Relaxed point defects in ZnGaAlO4 (Imma)

Each is one defect in a periodic cell, named by the atoms that it adds and removes. Nearby atoms may have rearranged, and its site needn't be the most stable one. Unless it was free, the lattice is the bulk crystal's, which may come from another functional.

V in place of one Ga atom (Al12Ga11O48VZn12, charge +2), loosely relaxed in r2SCAN:
84
Lattice="5.7602 0 -8.2198 5.7602 0 8.2198 2.8801 -8.7524 4.1099" pbc="T T T"
V 5.764 -0.011 -8.207
Zn 5.758 -1.518 -5.105
O 7.309 -4.381 -4.255
O 4.197 -1.455 -3.962
O 7.323 -1.46 -3.963
Zn 5.747 -4.365 -3.069
O 8.644 -8.64 -2.208
O 8.638 -6.076 -2.173
O 8.651 -2.742 -2.11
Al 4.324 -1.459 -2.051
Al 7.189 -1.462 -2.052
Al 10.05 -1.462 -2.072
O 2.867 -0.181 -2.118
O 8.651 -0.188 -2.118
Al 7.161 -7.284 -2.045
O 5.766 -6.022 -2.008
O 5.758 -2.734 -1.989
O 5.759 -0.182 -1.986
Zn 8.623 -4.401 -1.049
O 7.098 -7.304 -0.164
O 10.181 -7.303 -0.161
O 7.084 -1.462 -0.154
O 4.429 -1.46 -0.148
O 1.3 -1.375 -0.103
O 10.218 -1.376 -0.106
Ga 5.759 -5.833 -0.004
Ga 11.516 -5.841 -0.002
Ga 11.519 -2.971 0.006
Ga 5.757 -2.925 -0.007
O 4.43 -4.383 0.148
O 7.085 -4.388 0.139
O 10.184 -4.377 0.135
Zn 8.639 -7.291 1.051
Zn 2.936 -1.467 1.079
Zn 8.577 -1.466 1.071
O 5.757 -5.655 1.985
O 11.52 -5.648 1.979
O 5.76 -3.101 1.98
O 11.517 -3.093 1.963
O 2.881 -5.661 2.142
O 8.636 -5.651 2.125
Al 1.44 -4.378 2.055
Al 4.332 -4.372 2.05
Al 7.198 -4.376 2.053
Al 10.065 -4.382 2.057
O 2.879 -3.104 2.131
O 8.64 -3.096 2.119
Zn 5.812 -7.285 3.036
Zn 11.473 -7.287 3.036
Zn 5.758 -1.46 3.052
O 4.214 -4.378 3.974
O 7.311 -4.364 3.967
O 9.966 -4.367 3.958
Ga 8.638 -8.75 4.106
Ga 2.88 -5.792 4.098
Ga 8.639 -5.827 4.111
Ga 2.884 -2.916 4.114
Ga 8.636 -2.92 4.11
Ga 2.879 -0.001 4.109
O 4.179 -7.373 4.214
O 13.1 -7.376 4.219
O 7.31 -7.289 4.258
O 9.969 -7.291 4.253
O 4.219 -1.451 4.268
O 7.299 -1.447 4.265
Zn 5.775 -4.353 5.155
O 8.638 -8.569 6.09
O 8.637 -6.016 6.095
O 8.627 -2.725 6.113
Al 7.229 -1.456 6.142
O 5.747 -8.563 6.224
O 11.53 -8.568 6.221
Al 4.352 -7.283 6.18
Al 7.208 -7.289 6.158
Al 10.069 -7.291 6.157
O 5.75 -6.009 6.219
O 5.761 -2.677 6.285
O 5.762 -0.122 6.316
Zn 8.649 -4.383 7.173
O 7.076 -7.294 8.069
O 10.198 -7.296 8.067
Ga 11.519 -8.751 8.216
O 7.09 -4.374 8.365
Zn 8.639 -7.246 9.22

V in place of one Ga atom (Al12Ga11O48VZn12, atomic moments summing to 1.9 μB), loosely relaxed in r2SCAN:
84
Lattice="5.7602 0 -8.2198 5.7602 0 8.2198 2.8801 -8.7524 4.1099" pbc="T T T"
Zn 5.756 -1.464 -5.149
O 7.311 -4.369 -4.261
Ga 8.639 -5.826 -4.108
O 4.204 -1.458 -3.964
O 7.312 -1.456 -3.965
Zn 5.76 -4.374 -3.072
O 8.638 -8.565 -2.109
Al 7.194 -7.279 -2.052
O 8.638 -6.012 -2.116
O 8.631 -2.74 -2.132
Al 4.32 -1.459 -2.057
Al 7.198 -1.458 -2.057
Al 10.075 -1.473 -2.06
O 2.876 -0.185 -2.124
O 8.641 -0.185 -2.125
O 5.752 -6.01 -1.982
O 5.759 -2.734 -1.988
O 5.759 -0.182 -1.988
Zn 8.637 -4.372 -1.037
O 1.345 -1.499 -0.162
O 4.435 -1.458 -0.151
O 7.083 -1.459 -0.15
O 10.173 -1.501 -0.163
O 7.084 -7.292 -0.146
O 10.194 -7.294 -0.147
Ga 5.757 -5.834 0.001
Ga 11.52 -5.838 0.003
Ga 5.758 -2.917 -0.002
Ga 5.759 0 -0.002
O 4.432 -4.375 0.147
O 7.083 -4.376 0.148
O 10.192 -4.385 0.148
Zn 8.641 -7.293 1.04
Zn 2.884 -1.459 1.039
Zn 8.637 -1.46 1.039
O 5.758 -5.651 1.985
O 11.519 -5.654 1.987
O 5.759 -3.099 1.984
O 11.518 -3.101 1.983
O 2.879 -5.651 2.123
O 8.638 -5.653 2.123
Al 4.318 -4.374 2.054
Al 7.199 -4.376 2.054
Al 10.079 -4.378 2.053
O 2.879 -3.099 2.12
O 8.639 -3.101 2.122
Zn 5.761 -7.292 3.068
Zn 11.514 -7.294 3.069
Zn 5.757 -1.46 3.067
O 4.206 -4.368 3.959
O 7.315 -4.377 3.959
O 9.965 -4.378 3.96
Ga 8.639 -5.836 4.109
Ga 2.877 -2.915 4.104
Ga 8.64 -2.919 4.105
Ga 2.878 0 4.108
Ga 8.639 0.001 4.108
O 4.226 -7.25 4.27
O 7.314 -7.294 4.257
O 9.963 -7.294 4.258
O 13.052 -7.253 4.27
O 4.204 -1.458 4.254
O 7.314 -1.46 4.253
Zn 5.762 -4.38 5.144
O 8.639 -8.571 6.095
O 8.638 -6.018 6.095
O 8.646 -2.742 6.089
O 5.756 -8.567 6.231
O 11.522 -8.568 6.231
Al 4.322 -7.279 6.168
Al 7.2 -7.295 6.164
Al 10.078 -7.294 6.164
O 5.766 -6.012 6.238
O 5.759 -2.74 6.223
Al 7.203 -1.473 6.159
O 5.759 -0.188 6.216
Zn 8.638 -4.378 7.179
O 7.086 -7.296 8.072
O 10.193 -7.294 8.071
Ga 5.759 -2.927 8.214
O 7.086 -4.384 8.367
Zn 8.641 -7.289 9.257
Al 7.198 -4.376 10.273
V 8.639 -8.751 12.328

V in place of one Ga atom (Al12Ga11O48VZn12, charge -2, atomic moments summing to 3.4 μB), loosely relaxed in r2SCAN:
84
Lattice="5.7602 0 -8.2198 5.7602 0 8.2198 2.8801 -8.7524 4.1099" pbc="T T T"
Zn 5.756 -1.436 -5.174
O 7.31 -4.359 -4.268
Ga 8.64 -5.836 -4.098
O 4.21 -1.457 -3.964
O 7.305 -1.452 -3.966
Zn 5.765 -4.38 -3.072
O 8.64 -5.982 -2.092
O 8.621 -2.738 -2.147
Al 4.317 -1.461 -2.061
Al 7.201 -1.457 -2.061
O 2.879 -0.191 -2.127
O 8.638 -0.186 -2.126
O 8.638 -8.502 -2.016
Al 7.209 -7.276 -2.048
Al 10.069 -7.28 -2.049
O 5.742 -6.004 -1.967
O 5.76 -2.731 -1.992
O 5.758 -0.187 -1.992
Zn 8.643 -4.35 -1.03
O 1.376 -1.568 -0.202
O 10.138 -1.566 -0.199
O 4.435 -1.458 -0.156
O 7.083 -1.457 -0.154
O 7.072 -7.28 -0.13
O 10.208 -7.285 -0.131
Ga 5.752 -5.835 0.008
Ga 5.758 -2.915 -0.001
Ga 5.759 -0.001 -0.002
O 4.429 -4.372 0.153
O 7.082 -4.371 0.155
O 10.196 -4.395 0.156
Zn 8.641 -7.294 1.036
Zn 2.861 -1.452 1.02
Zn 8.656 -1.451 1.029
O 11.521 -5.653 1.997
O 5.756 -5.647 1.991
Al 10.085 -4.377 2.049
O 5.758 -3.102 1.988
O 11.519 -3.102 1.987
O 2.878 -5.649 2.12
O 8.64 -5.65 2.119
Al 4.313 -4.375 2.057
Al 7.198 -4.376 2.053
O 2.876 -3.101 2.11
O 8.641 -3.106 2.116
Zn 5.743 -7.302 3.079
Zn 11.536 -7.301 3.087
Zn 5.757 -1.458 3.072
O 4.201 -4.358 3.95
O 7.315 -4.382 3.952
O 9.969 -4.381 3.953
Ga 8.64 -5.837 4.107
Ga 2.869 -2.912 4.096
Ga 8.646 -2.918 4.099
Ga 2.879 0 4.108
Ga 8.639 0 4.108
O 4.191 -1.468 4.238
O 7.326 -1.472 4.238
O 7.316 -7.296 4.262
O 9.962 -7.295 4.263
O 4.259 -7.186 4.306
O 13.021 -7.185 4.309
Zn 5.754 -4.404 5.137
O 8.639 -8.565 6.099
O 8.638 -6.021 6.098
O 8.656 -2.748 6.073
O 5.759 -0.25 6.124
O 5.759 -8.567 6.232
O 11.519 -8.562 6.234
Al 7.196 -7.295 6.169
Al 10.081 -7.291 6.169
O 5.757 -2.771 6.198
Al 4.328 -1.472 6.156
Al 7.188 -1.476 6.155
O 5.776 -6.015 6.254
Zn 8.634 -4.372 7.178
O 7.093 -7.3 8.073
O 10.187 -7.295 8.072
Ga 5.768 -5.839 8.231
Ga 5.758 -2.917 8.205
V 5.759 0 8.219
O 7.088 -4.394 8.374
Zn 8.642 -7.316 9.281
Al 7.198 -4.376 10.273

V in place of one Ga atom (Al12Ga11O48VZn12, charge -1, atomic moments summing to 2.7 μB), loosely relaxed in r2SCAN:
84
Lattice="5.7602 0 -8.2198 5.7602 0 8.2198 2.8801 -8.7524 4.1099" pbc="T T T"
Zn 5.758 -1.436 -5.174
O 7.31 -4.357 -4.265
Ga 8.639 -5.835 -4.097
O 4.21 -1.459 -3.967
O 7.306 -1.452 -3.967
Zn 5.766 -4.38 -3.072
O 8.639 -5.98 -2.09
O 8.621 -2.74 -2.147
Al 4.317 -1.46 -2.062
Al 7.202 -1.456 -2.061
O 2.882 -0.186 -2.13
O 8.635 -0.181 -2.127
O 8.638 -8.505 -2.011
Al 7.209 -7.279 -2.047
Al 10.07 -7.282 -2.049
O 5.741 -6.001 -1.965
O 5.76 -2.735 -1.988
O 5.759 -0.182 -1.989
Zn 8.645 -4.35 -1.03
O 1.378 -1.571 -0.201
O 10.136 -1.57 -0.197
O 4.438 -1.458 -0.153
O 7.08 -1.457 -0.15
O 7.07 -7.281 -0.126
O 10.209 -7.286 -0.128
Ga 5.753 -5.834 0.007
Ga 11.527 -5.84 0.011
Ga 5.758 -2.915 -0.001
Ga 5.759 0 -0.002
O 4.431 -4.371 0.149
O 7.081 -4.369 0.152
O 10.196 -4.396 0.155
Zn 8.641 -7.294 1.034
Zn 2.858 -1.451 1.018
Zn 8.657 -1.452 1.028
O 11.52 -5.656 1.996
O 5.757 -5.649 1.987
O 5.758 -3.098 1.984
O 11.519 -3.102 1.989
O 2.878 -5.65 2.118
O 8.639 -5.654 2.123
Al 4.312 -4.375 2.056
Al 7.199 -4.376 2.053
Al 10.085 -4.378 2.051
O 2.877 -3.097 2.11
O 8.64 -3.104 2.12
Zn 5.741 -7.301 3.08
Zn 11.539 -7.302 3.089
Zn 5.757 -1.458 3.073
O 4.201 -4.357 3.951
O 7.316 -4.383 3.955
O 9.967 -4.381 3.958
Ga 8.64 -5.837 4.108
Ga 2.871 -2.912 4.096
Ga 8.645 -2.919 4.1
Ga 2.879 0 4.108
Ga 8.639 0 4.108
O 4.189 -1.466 4.234
O 7.328 -1.472 4.233
O 7.318 -7.295 4.258
O 9.96 -7.295 4.261
O 4.261 -7.182 4.304
O 13.019 -7.182 4.308
Zn 5.752 -4.403 5.137
O 8.639 -8.57 6.095
O 8.638 -6.017 6.095
O 8.656 -2.751 6.072
O 5.76 -0.248 6.119
O 5.762 -8.571 6.234
O 11.515 -8.566 6.237
Al 7.196 -7.296 6.169
Al 10.081 -7.292 6.169
O 5.758 -2.773 6.197
Al 4.328 -1.471 6.156
Al 7.188 -1.474 6.154
O 5.777 -6.013 6.254
Zn 8.633 -4.372 7.179
O 7.092 -7.3 8.074
O 10.187 -7.293 8.074
Ga 5.758 -2.917 8.204
V 5.759 0 8.219
O 7.088 -4.395 8.371
Zn 8.641 -7.316 9.282
Al 7.199 -4.376 10.273

V in place of one Ga atom (Al12Ga11O48VZn12, charge +1, atomic moments summing to 0.9 μB), loosely relaxed in r2SCAN:
84
Lattice="5.7602 0 -8.2198 5.7602 0 8.2198 2.8801 -8.7524 4.1099" pbc="T T T"
Zn 5.755 -1.477 -5.137
O 7.314 -4.383 -4.26
O 4.201 -1.455 -3.963
O 7.315 -1.458 -3.968
Zn 5.757 -4.37 -3.069
O 8.633 -6.038 -2.155
O 8.657 -8.583 -2.143
O 8.642 -2.74 -2.126
Al 4.318 -1.454 -2.055
Al 7.193 -1.459 -2.058
Al 10.064 -1.461 -2.071
O 2.868 -0.175 -2.122
O 8.64 -0.184 -2.129
Al 7.193 -7.295 -2.036
O 5.774 -6.024 -2.003
O 5.756 -2.732 -1.99
O 5.757 -0.181 -1.988
Zn 8.629 -4.386 -1.048
O 7.094 -7.296 -0.15
O 10.19 -7.291 -0.153
O 4.427 -1.456 -0.15
O 7.086 -1.459 -0.154
O 10.191 -1.438 -0.156
O 1.303 -1.384 -0.126
Ga 5.76 -5.831 -0.005
Ga 5.759 -2.918 -0.007
Ga 11.503 -2.945 -0.004
O 4.432 -4.377 0.143
O 7.085 -4.38 0.14
O 10.186 -4.381 0.141
Zn 8.643 -7.29 1.048
Zn 8.622 -1.467 1.044
Zn 2.909 -1.454 1.062
O 5.761 -5.649 1.983
O 11.525 -5.649 1.983
Al 4.329 -4.37 2.048
O 5.761 -3.096 1.978
O 11.517 -3.092 1.966
O 2.885 -5.655 2.136
O 8.64 -5.65 2.125
Al 1.441 -4.373 2.052
Al 7.201 -4.373 2.052
Al 10.073 -4.378 2.056
O 2.878 -3.098 2.12
O 8.642 -3.097 2.119
Zn 11.495 -7.292 3.044
Zn 5.781 -7.279 3.057
Zn 5.757 -1.456 3.055
O 4.217 -4.366 3.962
O 7.316 -4.367 3.963
O 9.969 -4.37 3.96
V 2.885 -8.751 4.106
Ga 8.641 -8.75 4.106
Ga 2.899 -5.804 4.105
Ga 8.641 -5.83 4.11
Ga 2.88 -2.913 4.107
Ga 8.641 -2.916 4.108
O 13.102 -7.362 4.229
O 4.213 -7.308 4.26
O 7.315 -7.289 4.257
O 9.974 -7.291 4.253
O 4.211 -1.456 4.256
O 7.307 -1.452 4.252
Zn 5.773 -4.361 5.152
O 8.644 -8.566 6.09
O 8.645 -6.015 6.094
O 8.627 -2.723 6.106
Al 7.21 -1.451 6.137
O 5.761 -8.564 6.233
O 11.534 -8.571 6.223
Al 4.34 -7.282 6.174
Al 7.208 -7.288 6.162
Al 10.083 -7.293 6.158
O 5.762 -6.005 6.23
O 5.747 -0.164 6.244
O 5.771 -2.709 6.258
Zn 8.642 -4.376 7.174
O 7.087 -7.289 8.072
O 10.201 -7.292 8.065
Ga 11.52 -8.75 8.215
Ga 5.761 -8.75 8.217
Ga 5.762 -5.835 8.217
O 7.087 -4.363 8.365
Zn 8.648 -7.27 9.241
